Relaxed crystal structures

LuAlO3 (Pnma), relaxed in PBE0:
{"group": "Pnma", "cell": {"a": 5.33, "b": 7.306, "c": 5.101}, "sites": [["Lu", "4c", 0.0628, 0.25, 0.4842], ["Al", "4a", 0, 0, 0], ["O", "4c", 0.4712, 0.25, 0.5959], ["O", "8d", 0.2011, 0.5498, 0.6998]]}

Lu8YAl7O24 (P-1), relaxed in PBE0:
{"group": "P-1", "cell": {"a": 7.494, "b": 7.443, "c": 7.488, "alpha": 89.49, "beta": 92.96, "gamma": 90.34}, "sites": [["Y", "1a", 0, 0, 0], ["Al", "1b", 0, 0, 0.5], ["Al", "1c", 0, 0.5, 0], ["Al", "1d", 0.5, 0, 0], ["Al", "1e", 0.5, 0.5, 0], ["Al", "1f", 0.5, 0, 0.5], ["Al", "1g", 0, 0.5, 0.5], ["Al", "1h", 0.5, 0.5, 0.5], ["Lu", "2i", 0.2836, 0.2566, 0.2147], ["Lu", "2i", 0.7673, 0.255, 0.7019], ["Lu", "2i", 0.2939, 0.2503, 0.7229], ["Lu", "2i", 0.7879, 0.2614, 0.2326], ["O", "2i", 0.5392, 0.2545, 0.0682], ["O", "2i", 0.031, 0.2524, 0.5769], ["O", "2i", 0.9132, 0.2738, 0.9622], ["O", "2i", 0.4416, 0.2519, 0.4696], ["O", "2i", 0.449, 0.5471, 0.2514], ["O", "2i", 0.9516, 0.5576, 0.7464], ["O", "2i", 0.2525, 0.4382, 0.9481], ["O", "2i", 0.7487, 0.453, 0.4524], ["O", "2i", 0.5583, 0.0482, 0.7475], ["O", "2i", 0.0576, 0.0682, 0.2748], ["O", "2i", 0.7285, 0.9399, 0.0561], ["O", "2i", 0.2536, 0.9477, 0.5564]]}

Lu8YAl7O24 (P-1), no spin, relaxed in PBE0:
{"group": "P-1", "cell": {"a": 13.178, "b": 9.06, "c": 9.061, "alpha": 110.66, "beta": 117.77, "gamma": 62.25}, "sites": [["Y", "1a", 0, 0, 0], ["Y", "1d", 0.5, 0, 0], ["Al", "1g", 0, 0.5, 0.5], ["Al", "1h", 0.5, 0.5, 0.5], ["Al", "2i", 0.4991, 0.7466, 0.2487], ["Al", "2i", 0.0002, 0.2485, 0.7464], ["Al", "2i", 0.2515, 0.1302, 0.3785], ["Al", "2i", 0.2515, 0.6168, 0.8757], ["Al", "2i", 0.2502, 0.3728, 0.1296], ["Al", "2i", 0.246, 0.877, 0.62], ["Lu", "2i", 0.033, 0.3637, 0.137], ["Lu", "2i", 0.5346, 0.1031, 0.3991], ["Lu", "2i", 0.0343, 0.8427, 0.6244], ["Lu", "2i", 0.5319, 0.5908, 0.8746], ["Lu", "2i", 0.2796, 0.9903, 0.0245], ["Lu", "2i", 0.7856, 0.7407, 0.2806], ["Lu", "2i", 0.2835, 0.4942, 0.5303], ["Lu", "2i", 0.7776, 0.2526, 0.7665], ["O", "2i", 0.231, 0.3173, 0.3008], ["O", "2i", 0.7351, 0.0584, 0.5463], ["O", "2i", 0.231, 0.8072, 0.7928], ["O", "2i", 0.7269, 0.5728, 0.0399], ["O", "2i", 0.9771, 0.0864, 0.7898], ["O", "2i", 0.476, 0.812, 0.0626], ["O", "2i", 0.9852, 0.5885, 0.3231], ["O", "2i", 0.4854, 0.3394, 0.5743], ["O", "2i", 0.8898, 0.2575, 0.0737], ["O", "2i", 0.4052, 0.9712, 0.3326], ["O", "2i", 0.9022, 0.7246, 0.5763], ["O", "2i", 0.3974, 0.4793, 0.822], ["O", "2i", 0.1624, 0.0597, 0.1603], ["O", "2i", 0.6495, 0.7998, 0.3981], ["O", "2i", 0.1515, 0.543, 0.6482], ["O", "2i", 0.651, 0.308, 0.8949], ["O", "2i", 0.9001, 0.4275, 0.8731], ["O", "2i", 0.3904, 0.18, 0.1483], ["O", "2i", 0.902, 0.924, 0.3808], ["O", "2i", 0.4007, 0.677, 0.6252], ["O", "2i", 0.1469, 0.2495, 0.9513], ["O", "2i", 0.6649, 0.9955, 0.2184], ["O", "2i", 0.1531, 0.7442, 0.456], ["O", "2i", 0.6494, 0.4997, 0.696]]}

Lu8InAl7O24 (P-1), relaxed in PBE0:
{"group": "P-1", "cell": {"a": 7.462, "b": 7.399, "c": 7.46, "alpha": 89.75, "beta": 92.89, "gamma": 90.21}, "sites": [["In", "1a", 0, 0, 0], ["Al", "1b", 0, 0, 0.5], ["Al", "1c", 0, 0.5, 0], ["Al", "1d", 0.5, 0, 0], ["Al", "1e", 0.5, 0.5, 0], ["Al", "1f", 0.5, 0, 0.5], ["Al", "1g", 0, 0.5, 0.5], ["Al", "1h", 0.5, 0.5, 0.5], ["Lu", "2i", 0.281, 0.2548, 0.2126], ["Lu", "2i", 0.7687, 0.253, 0.7035], ["Lu", "2i", 0.2926, 0.2506, 0.7233], ["Lu", "2i", 0.7889, 0.257, 0.2304], ["O", "2i", 0.5378, 0.253, 0.0662], ["O", "2i", 0.0315, 0.2515, 0.5726], ["O", "2i", 0.9181, 0.2682, 0.9623], ["O", "2i", 0.4406, 0.2513, 0.4685], ["O", "2i", 0.4493, 0.5478, 0.2507], ["O", "2i", 0.9512, 0.5559, 0.7474], ["O", "2i", 0.2512, 0.4413, 0.9489], ["O", "2i", 0.7489, 0.4519, 0.4515], ["O", "2i", 0.5559, 0.0486, 0.7486], ["O", "2i", 0.0566, 0.0641, 0.2697], ["O", "2i", 0.7337, 0.942, 0.0558], ["O", "2i", 0.2528, 0.9489, 0.5547]]}

Lu8InAl7O24 (P-1), relaxed in r2SCAN:
{"group": "P-1", "cell": {"a": 7.457, "b": 7.399, "c": 7.455, "alpha": 89.77, "beta": 92.98, "gamma": 90.2}, "sites": [["In", "1a", 0, 0, 0], ["Al", "1b", 0, 0, 0.5], ["Al", "1c", 0, 0.5, 0], ["Al", "1d", 0.5, 0, 0], ["Al", "1e", 0.5, 0.5, 0], ["Al", "1f", 0.5, 0, 0.5], ["Al", "1g", 0, 0.5, 0.5], ["Al", "1h", 0.5, 0.5, 0.5], ["Lu", "2i", 0.281, 0.2547, 0.2121], ["Lu", "2i", 0.7687, 0.2529, 0.7031], ["Lu", "2i", 0.2929, 0.2507, 0.7231], ["Lu", "2i", 0.7893, 0.2567, 0.2303], ["O", "2i", 0.5382, 0.2529, 0.0669], ["O", "2i", 0.032, 0.2514, 0.5734], ["O", "2i", 0.9169, 0.2684, 0.9617], ["O", "2i", 0.4399, 0.2513, 0.468], ["O", "2i", 0.4487, 0.5482, 0.2505], ["O", "2i", 0.9507, 0.5564, 0.7473], ["O", "2i", 0.251, 0.4409, 0.9484], ["O", "2i", 0.7488, 0.4514, 0.4509], ["O", "2i", 0.5565, 0.049, 0.7489], ["O", "2i", 0.0574, 0.0648, 0.2701], ["O", "2i", 0.7337, 0.9415, 0.0566], ["O", "2i", 0.2529, 0.9485, 0.5552]]}

CaPbLu7Al7O24 (P1), relaxed in PBE0:
{"group": "P1", "cell": {"a": 7.487, "b": 7.41, "c": 7.481, "alpha": 89.91, "beta": 92.53, "gamma": 90.09}, "sites": [["Pb", "1a", -0.0044, 0.0047, 0.0044], ["Al", "1a", -0.001, 0.0005, 0.5001], ["Al", "1a", -0.0027, 0.5002, 0.0029], ["Al", "1a", 0.4984, 0.0013, -0.0012], ["Al", "1a", 0.4997, 0.4992, -0.0017], ["Al", "1a", 0.5018, -0.0007, 0.5005], ["Al", "1a", -0.0007, 0.4989, 0.4976], ["Al", "1a", 0.501, 0.5009, 0.5009], ["Lu", "1a", 0.2849, 0.2618, 0.2169], ["Lu", "1a", 0.716, 0.7403, 0.7839], ["Lu", "1a", 0.7645, 0.2548, 0.6966], ["Lu", "1a", 0.2342, 0.7473, 0.3002], ["Lu", "1a", 0.293, 0.2528, 0.7237], ["Lu", "1a", 0.708, 0.7465, 0.2801], ["Ca", "1a", 0.7729, 0.2633, 0.2336], ["Lu", "1a", 0.2121, 0.7393, 0.7685], ["O", "1a", 0.5247, 0.2518, 0.0542], ["O", "1a", 0.4607, 0.7472, 0.9333], ["O", "1a", 0.0319, 0.25, 0.5715], ["O", "1a", 0.9702, 0.7498, 0.4287], ["O", "1a", 0.9154, 0.2686, 0.955], ["O", "1a", 0.0823, 0.7355, 0.04], ["O", "1a", 0.4455, 0.2514, 0.4699], ["O", "1a", 0.553, 0.7488, 0.5307], ["O", "1a", 0.4522, 0.5452, 0.2508], ["O", "1a", 0.5485, 0.4546, 0.7488], ["O", "1a", 0.9536, 0.5572, 0.7494], ["O", "1a", 0.0546, 0.45, 0.2515], ["O", "1a", 0.2477, 0.4453, 0.9477], ["O", "1a", 0.7482, 0.5613, 0.047], ["O", "1a", 0.7492, 0.4617, 0.4611], ["O", "1a", 0.2514, 0.5452, 0.5478], ["O", "1a", 0.5544, 0.0485, 0.7491], ["O", "1a", 0.4485, 0.9511, 0.2502], ["O", "1a", 0.0718, 0.0566, 0.2706], ["O", "1a", 0.9449, 0.9325, 0.7344], ["O", "1a", 0.7321, 0.9345, 0.0521], ["O", "1a", 0.2616, 0.0548, 0.9398], ["O", "1a", 0.2527, 0.9486, 0.5556], ["O", "1a", 0.7497, 0.0437, 0.453]]}

Lu8Al7SbO24 (P-1), relaxed in r2SCAN:
{"group": "P-1", "cell": {"a": 7.508, "b": 7.447, "c": 7.505, "alpha": 89.61, "beta": 93.31, "gamma": 90.5}, "sites": [["Sb", "1a", 0, 0, 0], ["Al", "1b", 0, 0, 0.5], ["Al", "1c", 0, 0.5, 0], ["Al", "1d", 0.5, 0, 0], ["Al", "1e", 0.5, 0.5, 0], ["Al", "1f", 0.5, 0, 0.5], ["Al", "1g", 0, 0.5, 0.5], ["Al", "1h", 0.5, 0.5, 0.5], ["Lu", "2i", 0.2845, 0.257, 0.2132], ["Lu", "2i", 0.7663, 0.2549, 0.6994], ["Lu", "2i", 0.294, 0.2515, 0.7208], ["Lu", "2i", 0.7889, 0.2591, 0.2319], ["O", "2i", 0.5391, 0.2549, 0.0693], ["O", "2i", 0.0306, 0.2522, 0.5795], ["O", "2i", 0.905, 0.2774, 0.9601], ["O", "2i", 0.4413, 0.2521, 0.4695], ["O", "2i", 0.448, 0.5472, 0.2515], ["O", "2i", 0.9514, 0.559, 0.7464], ["O", "2i", 0.2519, 0.4352, 0.9476], ["O", "2i", 0.7487, 0.4523, 0.451], ["O", "2i", 0.5618, 0.047, 0.7479], ["O", "2i", 0.0599, 0.0733, 0.2794], ["O", "2i", 0.726, 0.9407, 0.0633], ["O", "2i", 0.2542, 0.9479, 0.5575]]}

Lu8InAl7O24 (P-1), relaxed in PBE0:
{"group": "P-1", "cell": {"a": 13.105, "b": 9.011, "c": 9.011, "alpha": 110.45, "beta": 117.66, "gamma": 62.35}, "sites": [["In", "1a", 0, 0, 0], ["In", "1d", 0.5, 0, 0], ["Al", "1g", 0, 0.5, 0.5], ["Al", "1h", 0.5, 0.5, 0.5], ["Al", "2i", 0.4994, 0.7474, 0.2497], ["Al", "2i", 0.0002, 0.2495, 0.7473], ["Al", "2i", 0.2513, 0.1283, 0.3776], ["Al", "2i", 0.2517, 0.6194, 0.8751], ["Al", "2i", 0.2495, 0.3747, 0.1277], ["Al", "2i", 0.2471, 0.8762, 0.6215], ["Lu", "2i", 0.0332, 0.3592, 0.1358], ["Lu", "2i", 0.5342, 0.1022, 0.3941], ["Lu", "2i", 0.0336, 0.8443, 0.6268], ["Lu", "2i", 0.5322, 0.5937, 0.8764], ["Lu", "2i", 0.2809, 0.9911, 0.0236], ["Lu", "2i", 0.7847, 0.7399, 0.2787], ["Lu", "2i", 0.283, 0.4935, 0.5277], ["Lu", "2i", 0.7792, 0.2482, 0.7694], ["O", "2i", 0.2327, 0.3133, 0.2974], ["O", "2i", 0.7353, 0.0573, 0.5446], ["O", "2i", 0.2323, 0.8067, 0.7919], ["O", "2i", 0.7297, 0.5668, 0.0403], ["O", "2i", 0.9789, 0.0854, 0.7959], ["O", "2i", 0.4785, 0.8163, 0.064], ["O", "2i", 0.9855, 0.5867, 0.3221], ["O", "2i", 0.4854, 0.3377, 0.5723], ["O", "2i", 0.8924, 0.2504, 0.0755], ["O", "2i", 0.4037, 0.9727, 0.3307], ["O", "2i", 0.9014, 0.7248, 0.5765], ["O", "2i", 0.398, 0.4786, 0.8222], ["O", "2i", 0.1604, 0.0559, 0.1571], ["O", "2i", 0.6495, 0.7997, 0.3985], ["O", "2i", 0.1512, 0.5445, 0.6482], ["O", "2i", 0.6503, 0.3057, 0.8963], ["O", "2i", 0.9003, 0.4267, 0.8739], ["O", "2i", 0.3929, 0.1809, 0.1434], ["O", "2i", 0.9012, 0.9241, 0.3793], ["O", "2i", 0.4004, 0.677, 0.6253], ["O", "2i", 0.1476, 0.25, 0.9505], ["O", "2i", 0.6619, 0.9954, 0.2137], ["O", "2i", 0.1518, 0.7458, 0.4541], ["O", "2i", 0.6502, 0.4983, 0.6968]]}

Lu7YInAl7O24 (P-1), relaxed in PBE0:
{"group": "P-1", "cell": {"a": 13.109, "b": 9.02, "c": 9.02, "alpha": 110.38, "beta": 117.67, "gamma": 62.37}, "sites": [["In", "1a", 0, 0, 0], ["In", "1d", 0.5, 0, 0], ["Al", "1g", 0, 0.5, 0.5], ["Al", "1h", 0.5, 0.5, 0.5], ["Al", "2i", 0.5, 0.7472, 0.2502], ["Al", "2i", -0.0001, 0.2501, 0.7475], ["Al", "2i", 0.2511, 0.129, 0.3785], ["Al", "2i", 0.2518, 0.6183, 0.8744], ["Al", "2i", 0.2494, 0.3756, 0.128], ["Al", "2i", 0.2472, 0.8756, 0.6204], ["Lu", "2i", 0.0327, 0.3596, 0.1359], ["Lu", "2i", 0.5339, 0.1026, 0.3942], ["Lu", "2i", 0.0332, 0.8444, 0.6262], ["Lu", "2i", 0.5324, 0.5938, 0.8762], ["Y", "2i", 0.2794, 0.9903, 0.0217], ["Lu", "2i", 0.7848, 0.7398, 0.2783], ["Lu", "2i", 0.2827, 0.4942, 0.5278], ["Lu", "2i", 0.7795, 0.248, 0.7696], ["O", "2i", 0.2327, 0.3135, 0.2973], ["O", "2i", 0.7353, 0.0575, 0.5446], ["O", "2i", 0.2326, 0.8026, 0.7878], ["O", "2i", 0.73, 0.5661, 0.0405], ["O", "2i", 0.9805, 0.0848, 0.797], ["O", "2i", 0.4802, 0.8155, 0.0647], ["O", "2i", 0.9858, 0.5865, 0.3224], ["O", "2i", 0.4849, 0.3377, 0.572], ["O", "2i", 0.8918, 0.2497, 0.0754], ["O", "2i", 0.4038, 0.9726, 0.3311], ["O", "2i", 0.9013, 0.7245, 0.5753], ["O", "2i", 0.3981, 0.4783, 0.8217], ["O", "2i", 0.1586, 0.0584, 0.1594], ["O", "2i", 0.6497, 0.7998, 0.3985], ["O", "2i", 0.151, 0.5439, 0.6481], ["O", "2i", 0.6504, 0.3053, 0.8966], ["O", "2i", 0.8998, 0.4258, 0.8736], ["O", "2i", 0.3937, 0.1827, 0.1438], ["O", "2i", 0.901, 0.9241, 0.3786], ["O", "2i", 0.4005, 0.6766, 0.6246], ["O", "2i", 0.1463, 0.2536, 0.9508], ["O", "2i", 0.6621, 0.9959, 0.2137], ["O", "2i", 0.1514, 0.7461, 0.4527], ["O", "2i", 0.6503, 0.4976, 0.697]]}
